Relaxed structures from a DFT study of Y on Al's site in AlN (P63mc)

They can include metastable forms and reference structures, such as a clean host or a free molecule. Learned potentials proposed many of the starting structures, and made any amorphous part.

A periodic cell (Al149N150Y, charge +1, net moment 1 μB), relaxed in HSE06:
300
Lattice="15.5237 0 0 -7.7618 13.4439 0 0 0 14.9044" pbc="T T T"
N 9.32 6.948 1.827
N -4.462 9.965 1.828
N 7.384 10.077 1.754
N 0.002 1.79 1.896
N 3.107 1.794 1.895
N 6.211 1.791 1.892
N 9.312 1.786 1.893
N 12.414 1.792 1.891
N 7.743 4.436 1.891
N 10.886 4.439 1.892
N -1.548 4.478 1.896
N 1.555 4.48 1.894
N 4.657 4.478 1.895
N -3.105 7.17 1.896
N 0.005 7.168 1.896
N 3.108 7.169 1.896
N 6.224 7.177 1.895
N -1.507 9.863 1.892
N 1.55 9.863 1.891
N 4.6 9.875 1.88
N -6.209 12.532 1.895
N -3.075 12.586 1.891
N 0.004 12.552 1.893
N 3.094 12.554 1.892
N 6.167 12.589 1.88
Y 9.224 9.015 2.35
Al 1.561 0.908 2.482
Al 4.668 0.914 2.487
Al 7.761 0.896 2.481
Al 10.861 0.9 2.481
Al 13.959 0.934 2.487
Al 0.005 3.588 2.482
Al 3.103 3.586 2.482
Al 6.199 3.567 2.487
Al 9.316 3.572 2.479
Al 12.43 3.574 2.486
Al 7.748 6.198 2.488
Al 10.894 6.213 2.485
Al -1.547 6.27 2.482
Al 1.552 6.268 2.482
Al 4.651 6.26 2.482
Al 6.055 8.93 2.518
Al -3.038 8.969 2.485
Al 0.015 8.958 2.486
Al 3.066 8.955 2.487
Al -4.598 11.701 2.488
Al -1.54 11.656 2.479
Al 1.547 11.654 2.481
Al 4.63 11.667 2.484
Al 7.713 11.801 2.518
N 1.553 0.89 4.379
N 4.657 0.898 4.384
N 7.761 0.896 4.379
N 10.868 0.896 4.379
N 13.972 0.895 4.381
N 0.002 3.583 4.379
N 3.105 3.585 4.379
N 6.208 3.583 4.384
N 9.315 3.585 4.379
N 12.423 3.582 4.383
N -1.552 6.274 4.38
N 1.555 6.273 4.379
N 4.662 6.276 4.379
N 7.764 6.271 4.384
N 10.866 6.271 4.384
N -3.103 8.964 4.384
N 0.004 8.96 4.383
N 3.106 8.962 4.381
N 6.21 8.965 4.386
N 7.76 11.649 4.386
N -4.654 11.651 4.384
N -1.552 11.651 4.379
N 1.553 11.65 4.379
N 4.658 11.651 4.38
N 9.305 8.968 4.542
Al 0.002 1.794 4.969
Al 3.107 1.794 4.969
Al 6.211 1.791 4.972
Al 9.313 1.792 4.966
Al 12.416 1.793 4.972
Al -1.55 4.481 4.968
Al 1.553 4.481 4.967
Al 4.657 4.479 4.969
Al 7.762 4.472 4.975
Al 10.869 4.476 4.973
Al -3.103 7.169 4.972
Al 0.001 7.168 4.968
Al 3.104 7.167 4.969
Al 6.213 7.161 4.983
Al 9.317 7.151 5.015
Al -4.639 9.865 5.015
Al -1.547 9.86 4.973
Al 1.55 9.861 4.972
Al 4.645 9.865 4.985
Al 7.744 9.869 5.045
Al -6.2 12.549 4.983
Al 0 12.549 4.966
Al -3.097 12.552 4.975
Al 3.099 12.551 4.968
Al 6.198 12.555 4.985
N 0 1.792 6.864
N 3.104 1.793 6.864
N 6.21 1.792 6.866
N 9.314 1.792 6.862
N 12.419 1.792 6.865
N -1.551 4.481 6.863
N 1.553 4.481 6.863
N 4.656 4.482 6.864
N 7.76 4.48 6.869
N 10.868 4.48 6.869
N -3.106 7.171 6.872
N 0.001 7.169 6.863
N 3.105 7.17 6.864
N 6.212 7.173 6.877
N 9.314 7.155 6.902
N -4.644 9.867 6.902
N -1.551 9.859 6.869
N 1.553 9.859 6.865
N 4.656 9.858 6.874
N 7.743 9.869 6.916
N -6.211 12.544 6.877
N -3.105 12.549 6.869
N 0 12.548 6.862
N 3.104 12.548 6.863
N 6.209 12.549 6.874
Al 1.553 0.9 7.453
Al 4.658 0.899 7.452
Al 7.762 0.896 7.45
Al 10.865 0.897 7.451
Al 13.971 0.903 7.454
Al 0.001 3.586 7.451
Al 3.104 3.586 7.451
Al 6.207 3.583 7.452
Al 9.314 3.583 7.452
Al 12.421 3.585 7.451
Al -1.55 6.273 7.45
Al 1.551 6.272 7.451
Al 4.653 6.271 7.453
Al 7.76 6.266 7.472
Al 10.871 6.267 7.469
Al -3.097 8.961 7.469
Al 0.001 8.961 7.451
Al 3.099 8.96 7.454
Al 6.199 8.961 7.482
Al 9.317 8.961 7.456
Al -4.651 11.656 7.472
Al -1.55 11.652 7.452
Al 1.55 11.652 7.451
Al 4.652 11.654 7.458
Al 7.758 11.661 7.482
N 1.552 0.901 9.347
N 4.656 0.898 9.348
N 7.761 0.896 9.347
N 10.865 0.897 9.347
N 13.971 0.9 9.348
N 0 3.586 9.347
N 3.103 3.586 9.347
N 6.207 3.585 9.348
N 9.313 3.584 9.347
N 12.42 3.586 9.347
N -1.55 6.273 9.346
N 1.552 6.273 9.347
N 4.653 6.272 9.347
N 0 8.961 9.347
N 3.101 8.961 9.348
N -1.552 11.653 9.347
N 1.551 11.652 9.347
N 7.76 6.272 9.366
N 10.867 6.273 9.364
N -3.104 8.963 9.364
N 6.205 8.963 9.376
N 9.312 8.964 9.364
N -4.657 11.653 9.366
N 4.653 11.654 9.35
N 7.759 11.655 9.376
Al 0 1.797 9.934
Al 3.105 1.795 9.934
Al 6.209 1.792 9.932
Al 9.312 1.792 9.933
Al 12.416 1.795 9.932
Al -1.552 4.481 9.933
Al 1.552 4.482 9.933
Al 4.655 4.479 9.934
Al 7.761 4.474 9.935
Al 10.866 4.476 9.934
Al -3.099 7.166 9.935
Al 0 7.169 9.933
Al 3.101 7.168 9.934
Al 6.202 7.162 9.936
Al 9.315 7.171 9.945
Al -4.658 9.858 9.945
Al -1.548 9.862 9.934
Al 1.548 9.86 9.932
Al 4.644 9.863 9.934
Al 7.764 9.857 9.95
Al -0.001 12.549 9.933
Al -6.206 12.558 9.936
Al -3.099 12.552 9.935
Al 3.098 12.551 9.934
Al 6.199 12.556 9.934
N -0.001 1.795 11.831
N 3.105 1.795 11.831
N 6.21 1.792 11.828
N 9.312 1.792 11.831
N 12.414 1.795 11.828
N -1.552 4.481 11.83
N 1.552 4.482 11.831
N 4.655 4.48 11.831
N 7.761 4.475 11.829
N 10.865 4.475 11.828
N -3.099 7.166 11.827
N 0 7.17 11.83
N 3.102 7.169 11.831
N 6.2 7.162 11.828
N -1.548 9.863 11.828
N 1.548 9.861 11.828
N 4.642 9.865 11.827
N -0.001 12.549 11.831
N -6.207 12.56 11.828
N -3.1 12.552 11.829
N 3.098 12.551 11.83
N 6.196 12.557 11.827
N 9.313 7.175 11.858
N -4.662 9.857 11.858
N 7.762 9.859 11.872
Al 1.553 0.907 12.417
Al 4.659 0.901 12.413
Al 7.76 0.897 12.415
Al 10.863 0.899 12.415
Al 13.966 0.908 12.411
Al 0 3.588 12.416
Al 3.103 3.586 12.416
Al 6.206 3.581 12.413
Al 9.314 3.582 12.416
Al 12.42 3.585 12.413
Al -1.548 6.271 12.417
Al 1.55 6.273 12.416
Al 4.648 6.268 12.417
Al 7.75 6.263 12.404
Al 10.879 6.264 12.403
Al -3.09 8.956 12.403
Al 0 8.961 12.413
Al 3.092 8.961 12.411
Al 6.18 8.951 12.382
Al 9.319 8.959 12.444
Al -4.653 11.667 12.404
Al -1.55 11.653 12.416
Al 1.548 11.653 12.415
Al 4.646 11.657 12.41
Al 7.757 11.682 12.382
N 1.552 0.903 14.318
N 4.657 0.904 14.31
N 7.76 0.897 14.314
N 10.865 0.899 14.313
N 13.967 0.911 14.308
N 0.001 3.586 14.315
N 3.103 3.586 14.315
N 6.203 3.581 14.31
N 9.314 3.585 14.315
N 12.424 3.584 14.31
N -1.548 6.271 14.316
N 1.552 6.272 14.315
N 4.651 6.271 14.318
N 7.741 6.259 14.296
N 10.887 6.26 14.293
N -3.082 8.952 14.293
N 0.003 8.959 14.31
N 3.09 8.959 14.308
N 6.166 8.95 14.28
N -4.655 11.677 14.296
N -1.553 11.651 14.315
N 1.549 11.651 14.313
N 4.651 11.655 14.311
N 7.751 11.695 14.28
N 9.3 8.971 14.425
Al 7.685 9.903 14.728
Al -0.001 1.799 14.898
Al 3.108 1.797 14.898
Al 6.209 1.792 14.899
Al 9.311 1.791 14.9
Al 12.414 1.798 14.896
Al -1.551 4.48 14.9
Al 1.552 4.481 14.899
Al 4.655 4.476 14.898
Al 7.754 4.465 14.897
Al 10.874 4.469 14.899
Al 9.317 7.089 14.86
Al -3.098 7.166 14.896
Al 0.002 7.169 14.9
Al 3.098 7.168 14.898
Al 6.202 7.162 14.886
Al -4.586 9.897 14.86
Al -1.538 9.859 14.899
Al 1.545 9.86 14.896
Al 4.625 9.863 14.879
Al -6.206 12.558 14.886
Al -3.095 12.563 14.897
Al -0.001 12.55 14.9
Al 3.095 12.553 14.898
Al 6.19 12.573 14.879

A periodic cell (Al149N150Y), relaxed in HSE06:
300
Lattice="15.5237 0 0 -7.7618 13.4439 0 0 0 14.9044" pbc="T T T"
Al 9.314 1.79 -0.001
Al 0.002 12.549 -0.001
Al 3.102 12.549 -0.001
N 9.314 6.896 1.806
N -4.421 9.996 1.806
N 7.524 9.996 1.806
N 0 1.796 1.899
N 3.103 1.796 1.899
N 6.211 1.791 1.895
N 9.314 1.783 1.896
N 12.417 1.791 1.895
N 7.737 4.425 1.893
N 10.891 4.425 1.893
N -1.55 4.48 1.899
N 1.552 4.481 1.896
N 4.653 4.48 1.899
N -3.112 7.174 1.897
N 0.002 7.168 1.899
N 3.101 7.168 1.899
N 6.216 7.174 1.897
N -1.493 9.865 1.893
N 1.552 9.861 1.895
N 4.596 9.865 1.893
N -6.21 12.54 1.897
N -3.069 12.597 1.893
N 0.007 12.552 1.896
N 3.096 12.552 1.896
N 6.173 12.597 1.893
Y 9.314 8.962 2.408
Al 1.552 0.898 2.482
Al 4.665 0.917 2.488
Al 7.761 0.896 2.482
Al 10.866 0.896 2.482
Al 13.962 0.918 2.488
Al 0.003 3.587 2.484
Al 3.1 3.587 2.484
Al 6.194 3.567 2.488
Al 9.314 3.571 2.478
Al 12.433 3.567 2.488
Al 7.74 6.198 2.478
Al 10.887 6.198 2.478
Al -1.552 6.273 2.482
Al 1.552 6.27 2.484
Al 4.655 6.273 2.482
Al -3.029 8.982 2.478
Al 0.022 8.959 2.488
Al 3.081 8.959 2.488
Al 6.133 8.982 2.478
Al -4.603 11.708 2.478
Al -1.541 11.658 2.478
Al 1.552 11.652 2.482
Al 4.644 11.658 2.478
Al 7.706 11.707 2.478
N 1.552 0.894 4.382
N 4.656 0.901 4.386
N 7.76 0.897 4.382
N 10.867 0.897 4.382
N 13.971 0.901 4.386
N 0.001 3.586 4.382
N 3.103 3.586 4.382
N 6.205 3.583 4.386
N 9.314 3.584 4.381
N 12.422 3.583 4.386
N -1.555 6.275 4.382
N 1.552 6.272 4.382
N 4.658 6.275 4.382
N 7.763 6.27 4.383
N 10.864 6.27 4.383
N -3.103 8.966 4.383
N 0.003 8.96 4.386
N 3.1 8.96 4.386
N 6.207 8.966 4.383
N -4.654 11.651 4.383
N -1.552 11.652 4.381
N 1.552 11.65 4.382
N 4.656 11.652 4.381
N 7.757 11.651 4.383
N 9.314 8.963 4.607
Al 0 1.794 4.969
Al 3.103 1.794 4.969
Al 6.21 1.792 4.972
Al 9.314 1.791 4.966
Al 12.417 1.792 4.972
Al -1.551 4.482 4.969
Al 1.552 4.481 4.969
Al 4.655 4.482 4.969
Al 7.759 4.475 4.972
Al 10.868 4.475 4.972
Al 9.314 7.144 5.032
Al -3.108 7.171 4.97
Al 0 7.169 4.969
Al 3.104 7.169 4.969
Al 6.211 7.171 4.97
Al -4.635 9.872 5.032
Al -1.547 9.86 4.972
Al 1.552 9.86 4.972
Al 4.651 9.86 4.972
Al 7.739 9.872 5.032
Al -6.21 12.545 4.97
Al 0 12.548 4.966
Al 3.103 12.548 4.966
Al -3.101 12.552 4.972
Al 6.205 12.552 4.972
N 0 1.793 6.865
N 3.104 1.793 6.865
N 6.21 1.792 6.868
N 9.314 1.792 6.864
N 12.417 1.792 6.868
N -1.552 4.481 6.865
N 1.552 4.481 6.865
N 4.655 4.481 6.865
N 7.759 4.478 6.869
N 10.868 4.478 6.869
N 9.314 7.144 6.914
N -3.108 7.171 6.872
N 0 7.169 6.865
N 3.103 7.169 6.865
N 6.211 7.171 6.872
N -4.635 9.872 6.914
N -1.549 9.859 6.87
N 1.552 9.86 6.868
N 4.653 9.859 6.87
N 7.739 9.872 6.914
N -6.21 12.545 6.872
N 0 12.548 6.864
N 3.103 12.548 6.864
N -3.104 12.551 6.87
N 6.207 12.551 6.87
Al 9.314 8.963 7.439
Al 1.552 0.898 7.451
Al 4.657 0.899 7.452
Al 7.762 0.896 7.451
Al 10.865 0.896 7.451
Al 13.97 0.899 7.452
Al 0 3.586 7.452
Al 3.103 3.586 7.452
Al 6.206 3.583 7.452
Al 9.314 3.583 7.452
Al 12.421 3.583 7.452
Al -1.552 6.273 7.451
Al 1.552 6.273 7.452
Al 4.655 6.273 7.451
Al 7.755 6.265 7.473
Al 10.872 6.265 7.473
Al -3.095 8.962 7.473
Al 0.002 8.961 7.452
Al 3.101 8.961 7.452
Al 6.198 8.962 7.473
Al -4.653 11.661 7.473
Al -1.551 11.653 7.452
Al 1.552 11.652 7.451
Al 4.654 11.653 7.452
Al 7.757 11.661 7.473
N 1.552 0.9 9.346
N 4.656 0.898 9.348
N 7.762 0.896 9.348
N 10.865 0.896 9.348
N 13.971 0.898 9.348
N 0 3.585 9.348
N 3.103 3.585 9.348
N 6.207 3.584 9.348
N 9.314 3.582 9.347
N 12.42 3.584 9.348
N -1.55 6.272 9.346
N 1.552 6.273 9.348
N 4.653 6.272 9.346
N 0.001 8.961 9.348
N 3.102 8.961 9.348
N -1.551 11.653 9.348
N 1.552 11.652 9.348
N 4.654 11.653 9.348
N 7.758 6.27 9.367
N 10.869 6.27 9.367
N -3.101 8.961 9.367
N 6.204 8.961 9.367
N 9.314 8.962 9.352
N -4.657 11.656 9.367
N 7.76 11.656 9.367
Al 0 1.794 9.935
Al 3.104 1.794 9.935
Al 6.209 1.792 9.933
Al 9.314 1.791 9.935
Al 12.418 1.792 9.933
Al -1.552 4.481 9.935
Al 1.552 4.481 9.935
Al 4.655 4.481 9.935
Al 7.761 4.474 9.936
Al 10.867 4.474 9.936
Al -3.098 7.166 9.938
Al 0.001 7.169 9.935
Al 3.103 7.169 9.935
Al 6.202 7.166 9.938
Al 9.314 7.174 9.942
Al -4.662 9.857 9.942
Al -1.547 9.862 9.936
Al 1.552 9.859 9.933
Al 4.65 9.862 9.936
Al 7.765 9.857 9.942
Al 0.001 12.548 9.935
Al 3.103 12.548 9.935
Al -6.21 12.556 9.938
Al -3.1 12.552 9.936
Al 6.203 12.552 9.936
N -0.001 1.794 11.831
N 3.104 1.794 11.831
N 6.21 1.792 11.829
N 9.314 1.791 11.832
N 12.417 1.792 11.829
N -1.552 4.48 11.831
N 1.552 4.481 11.833
N 4.655 4.48 11.831
N 7.761 4.472 11.828
N 10.866 4.472 11.828
N -3.097 7.165 11.827
N 0.001 7.169 11.831
N 3.103 7.169 11.831
N 6.2 7.165 11.827
N -1.545 9.863 11.828
N 1.552 9.86 11.829
N 4.649 9.863 11.828
N 0.001 12.549 11.832
N 3.102 12.549 11.832
N -6.21 12.557 11.827
N -3.098 12.552 11.828
N 6.201 12.552 11.828
N 9.314 7.174 11.851
N -4.662 9.857 11.851
N 7.765 9.857 11.851
Al 1.552 0.901 12.421
Al 4.658 0.9 12.416
Al 7.761 0.896 12.418
Al 10.866 0.896 12.418
Al 13.969 0.9 12.416
Al 0 3.585 12.419
Al 3.104 3.585 12.419
Al 6.206 3.582 12.416
Al 9.314 3.582 12.419
Al 12.421 3.582 12.416
Al -1.548 6.271 12.421
Al 1.552 6.273 12.419
Al 4.652 6.271 12.421
Al 7.75 6.265 12.402
Al 10.877 6.265 12.402
Al -3.092 8.957 12.403
Al 0.003 8.962 12.416
Al 3.1 8.962 12.416
Al 6.196 8.957 12.402
Al -4.656 11.665 12.403
Al -1.55 11.653 12.419
Al 1.552 11.651 12.418
Al 4.654 11.653 12.419
Al 7.759 11.665 12.402
Al 9.314 8.963 12.456
N 1.552 0.903 14.319
N 4.657 0.905 14.311
N 7.761 0.896 14.316
N 10.866 0.896 14.316
N 13.97 0.905 14.311
N 0.001 3.586 14.317
N 3.103 3.586 14.317
N 6.202 3.58 14.311
N 9.314 3.583 14.317
N 12.425 3.58 14.311
N -1.547 6.27 14.319
N 1.552 6.272 14.317
N 4.651 6.27 14.319
N 7.737 6.254 14.289
N 10.89 6.254 14.289
N -3.076 8.952 14.289
N 0.007 8.959 14.311
N 3.096 8.959 14.311
N 6.18 8.952 14.289
N -4.653 11.682 14.289
N -1.551 11.652 14.317
N 1.552 11.651 14.316
N 4.655 11.652 14.317
N 7.756 11.682 14.289
N 9.314 8.963 14.405
Al -0.002 1.795 14.903
Al 3.105 1.795 14.903
Al 6.209 1.793 14.902
Al 12.419 1.793 14.902
Al -1.551 4.479 14.903
Al 1.552 4.481 14.902
Al 4.655 4.479 14.903
Al 7.753 4.468 14.9
Al 10.874 4.468 14.9
Al 9.314 7.093 14.857
Al -3.102 7.168 14.894
Al 0.002 7.17 14.903
Al 3.101 7.17 14.903
Al 6.205 7.168 14.894
Al -4.591 9.897 14.857
Al -1.537 9.859 14.9
Al 1.552 9.859 14.902
Al 4.641 9.859 14.9
Al 7.694 9.897 14.857
Al -6.21 12.552 14.894
Al -3.098 12.561 14.9
Al 6.201 12.561 14.9

A periodic cell (Al149N150Y, charge +1, net moment 1 μB), relaxed in DD-r2SCAN (23.6% exact exchange):
300
Lattice="15.468 0 0 -7.734 13.3956 0 0 0 14.8518" pbc="T T T"
N 7.353 10.043 1.745
N 9.284 6.921 1.822
N -4.445 9.931 1.822
N 0.001 1.783 1.891
N 3.096 1.787 1.89
N 6.189 1.785 1.888
N 9.279 1.779 1.888
N 12.369 1.786 1.886
N 7.715 4.419 1.886
N 10.846 4.423 1.887
N -1.543 4.462 1.891
N 1.549 4.464 1.889
N 4.64 4.462 1.89
N -3.095 7.145 1.891
N 0.004 7.142 1.891
N 3.097 7.144 1.891
N 6.202 7.151 1.89
N -1.502 9.827 1.887
N 1.543 9.827 1.886
N 4.585 9.838 1.875
N -6.186 12.486 1.89
N -3.064 12.542 1.886
N 0.004 12.507 1.888
N 3.083 12.508 1.887
N 6.147 12.542 1.875
Y 9.191 8.982 2.347
Al 1.555 0.905 2.475
Al 4.651 0.91 2.48
Al 7.733 0.893 2.474
Al 10.822 0.896 2.474
Al 13.907 0.929 2.479
Al 0.004 3.575 2.475
Al 3.091 3.573 2.475
Al 6.177 3.553 2.48
Al 9.283 3.558 2.472
Al 12.384 3.561 2.479
Al -1.542 6.248 2.475
Al 1.546 6.246 2.475
Al 4.634 6.237 2.475
Al 7.721 6.174 2.481
Al 10.854 6.19 2.478
Al -3.028 8.937 2.478
Al 0.014 8.926 2.479
Al 3.055 8.924 2.479
Al 6.028 8.894 2.513
Al -1.534 11.614 2.472
Al 1.541 11.612 2.474
Al 4.613 11.624 2.477
Al -4.58 11.659 2.481
Al 7.686 11.765 2.513
N 1.547 0.886 4.365
N 4.64 0.895 4.37
N 7.733 0.893 4.366
N 10.829 0.893 4.365
N 13.922 0.891 4.367
N 0.002 3.57 4.365
N 3.093 3.572 4.365
N 6.185 3.57 4.37
N 9.281 3.572 4.366
N 12.378 3.569 4.369
N 1.549 6.25 4.365
N 7.736 6.248 4.37
N 10.827 6.248 4.37
N -1.547 6.251 4.366
N 4.646 6.254 4.365
N -3.092 8.932 4.37
N 0.004 8.928 4.369
N 3.095 8.93 4.367
N 6.189 8.933 4.371
N -4.637 11.609 4.37
N -1.547 11.609 4.366
N 1.547 11.608 4.365
N 4.641 11.608 4.366
N 7.733 11.606 4.371
N 9.272 8.935 4.534
Al 0.002 1.788 4.953
Al 3.095 1.787 4.953
Al 6.189 1.785 4.956
Al 9.28 1.785 4.951
Al 12.371 1.787 4.956
Al -1.545 4.465 4.952
Al 1.547 4.464 4.952
Al 4.64 4.462 4.953
Al 7.734 4.456 4.959
Al 10.829 4.459 4.957
Al -3.093 7.143 4.957
Al 0.001 7.142 4.952
Al 3.093 7.141 4.953
Al 6.191 7.134 4.968
Al 9.284 7.124 5.001
Al -4.622 9.83 5.001
Al -1.541 9.824 4.957
Al 1.544 9.825 4.956
Al 4.628 9.829 4.97
Al 7.716 9.833 5.032
Al -6.177 12.503 4.968
Al -3.086 12.506 4.959
Al 0 12.503 4.951
Al 3.088 12.505 4.952
Al 6.176 12.51 4.97
N 0 1.785 6.841
N 3.092 1.786 6.841
N 6.187 1.786 6.844
N 9.28 1.785 6.84
N 12.374 1.785 6.843
N -1.546 4.464 6.841
N 1.547 4.465 6.84
N 4.639 4.466 6.841
N 7.732 4.464 6.847
N 10.828 4.463 6.846
N -3.096 7.145 6.849
N 0.001 7.143 6.841
N 3.094 7.144 6.841
N -1.545 9.823 6.846
N 1.547 9.824 6.843
N -3.094 12.504 6.847
N 0 12.502 6.84
N 3.093 12.502 6.841
N 6.189 7.147 6.855
N 9.28 7.128 6.881
N -4.627 9.831 6.881
N 4.639 9.823 6.852
N 7.715 9.834 6.895
N -6.189 12.499 6.855
N 6.187 12.503 6.852
Al 1.547 0.897 7.429
Al 4.641 0.895 7.428
Al 7.734 0.892 7.426
Al 10.825 0.894 7.426
Al 13.92 0.899 7.43
Al 0 3.573 7.426
Al 3.092 3.572 7.427
Al 6.185 3.57 7.428
Al 9.281 3.569 7.428
Al 12.376 3.571 7.427
Al -1.545 6.25 7.426
Al 1.546 6.249 7.426
Al 4.636 6.248 7.429
Al 7.732 6.243 7.448
Al 10.832 6.244 7.445
Al -3.086 8.929 7.445
Al 0.001 8.928 7.427
Al 3.087 8.927 7.43
Al 9.283 8.928 7.432
Al -4.635 11.614 7.448
Al -1.545 11.61 7.428
Al 1.545 11.61 7.426
Al 4.635 11.612 7.433
Al 6.176 8.928 7.459
Al 7.73 11.619 7.459
N 1.546 0.897 9.316
N 4.639 0.895 9.317
N 7.733 0.893 9.315
N 10.826 0.894 9.315
N 13.92 0.897 9.317
N 0 3.573 9.315
N 3.092 3.572 9.316
N 6.185 3.572 9.317
N 9.28 3.57 9.316
N 12.375 3.572 9.315
N -1.545 6.25 9.315
N 4.636 6.249 9.316
N 7.732 6.249 9.335
N 10.828 6.25 9.333
N 1.546 6.25 9.315
N -3.093 8.93 9.333
N -0.001 8.929 9.315
N 3.089 8.929 9.317
N 6.183 8.93 9.345
N 9.278 8.931 9.334
N -4.64 11.611 9.335
N -1.546 11.61 9.316
N 1.545 11.61 9.315
N 4.636 11.612 9.319
N 7.731 11.613 9.345
Al -0.001 1.79 9.901
Al 3.094 1.789 9.9
Al 6.187 1.786 9.899
Al 9.279 1.785 9.9
Al 12.371 1.788 9.899
Al -1.546 4.465 9.899
Al 1.546 4.465 9.9
Al 4.638 4.463 9.9
Al 7.733 4.457 9.902
Al 10.827 4.459 9.901
Al -3.088 7.14 9.902
Al 0 7.143 9.899
Al 3.09 7.142 9.901
Al 6.179 7.135 9.903
Al 9.281 7.145 9.912
Al -4.641 9.822 9.912
Al -1.542 9.826 9.901
Al 1.542 9.824 9.899
Al 4.627 9.828 9.901
Al 7.736 9.822 9.918
Al -6.184 12.513 9.903
Al -3.088 12.507 9.902
Al -0.001 12.504 9.9
Al 3.087 12.506 9.9
Al 6.177 12.511 9.901
N -0.001 1.788 11.791
N 3.093 1.788 11.791
N 6.187 1.786 11.788
N 9.278 1.786 11.791
N 12.37 1.788 11.788
N -1.547 4.465 11.79
N 1.546 4.465 11.791
N 4.638 4.464 11.791
N 7.733 4.458 11.789
N 10.826 4.459 11.788
N -3.088 7.14 11.787
N 0 7.144 11.79
N 3.09 7.143 11.791
N 6.177 7.135 11.788
N 9.279 7.149 11.818
N -4.646 9.821 11.818
N -1.543 9.827 11.788
N 1.542 9.826 11.788
N 4.624 9.83 11.787
N 7.733 9.823 11.834
N -6.185 12.515 11.788
N -3.089 12.506 11.789
N -0.001 12.504 11.791
N 3.087 12.506 11.79
N 6.173 12.512 11.787
Al 6.156 8.918 12.34
Al 7.729 11.641 12.34
Al 1.547 0.904 12.375
Al 4.642 0.897 12.372
Al 7.732 0.893 12.373
Al 10.824 0.896 12.373
Al 13.916 0.905 12.369
Al -0.001 3.575 12.375
Al 3.091 3.573 12.374
Al 6.184 3.568 12.372
Al 9.28 3.569 12.374
Al 12.375 3.572 12.372
Al -1.543 6.248 12.375
Al 1.544 6.25 12.375
Al 4.631 6.245 12.375
Al 7.722 6.239 12.362
Al 10.84 6.241 12.362
Al -3.079 8.924 12.362
Al 0 8.929 12.372
Al 3.08 8.928 12.369
Al 9.287 8.926 12.4
Al -4.636 11.625 12.362
Al -1.545 11.611 12.374
Al 1.542 11.611 12.373
Al 4.629 11.615 12.368
N 7.713 6.236 14.247
N 10.847 6.237 14.245
N -3.072 8.92 14.245
N 6.143 8.918 14.23
N -4.638 11.635 14.247
N 7.722 11.653 14.23
N 1.546 0.899 14.27
N 4.64 0.9 14.261
N 7.732 0.893 14.265
N 10.826 0.895 14.265
N 13.917 0.907 14.26
N 0.001 3.573 14.267
N 3.091 3.573 14.266
N 6.18 3.568 14.261
N 9.28 3.572 14.267
N 12.379 3.571 14.261
N -1.542 6.248 14.268
N 1.546 6.249 14.267
N 4.634 6.248 14.27
N 0.003 8.926 14.261
N 3.079 8.926 14.26
N -1.548 11.609 14.267
N 1.544 11.609 14.265
N 4.634 11.613 14.263
N 9.267 8.938 14.376
Al 7.658 9.867 14.668
Al -0.002 1.792 14.847
Al 3.097 1.79 14.848
Al 6.187 1.786 14.848
Al 9.278 1.785 14.85
Al 12.369 1.792 14.846
Al 7.725 4.448 14.847
Al -1.546 4.464 14.849
Al 1.546 4.465 14.849
Al 4.638 4.46 14.848
Al 10.834 4.452 14.849
Al -3.087 7.14 14.845
Al 0.001 7.143 14.849
Al 3.087 7.142 14.847
Al 6.179 7.136 14.834
Al 9.283 7.063 14.81
Al -1.533 9.823 14.849
Al 1.538 9.825 14.846
Al 4.608 9.827 14.829
Al -4.569 9.861 14.81
Al -6.184 12.513 14.834
Al -3.083 12.518 14.847
Al -0.001 12.505 14.85
Al 3.083 12.508 14.847
Al 6.167 12.528 14.829
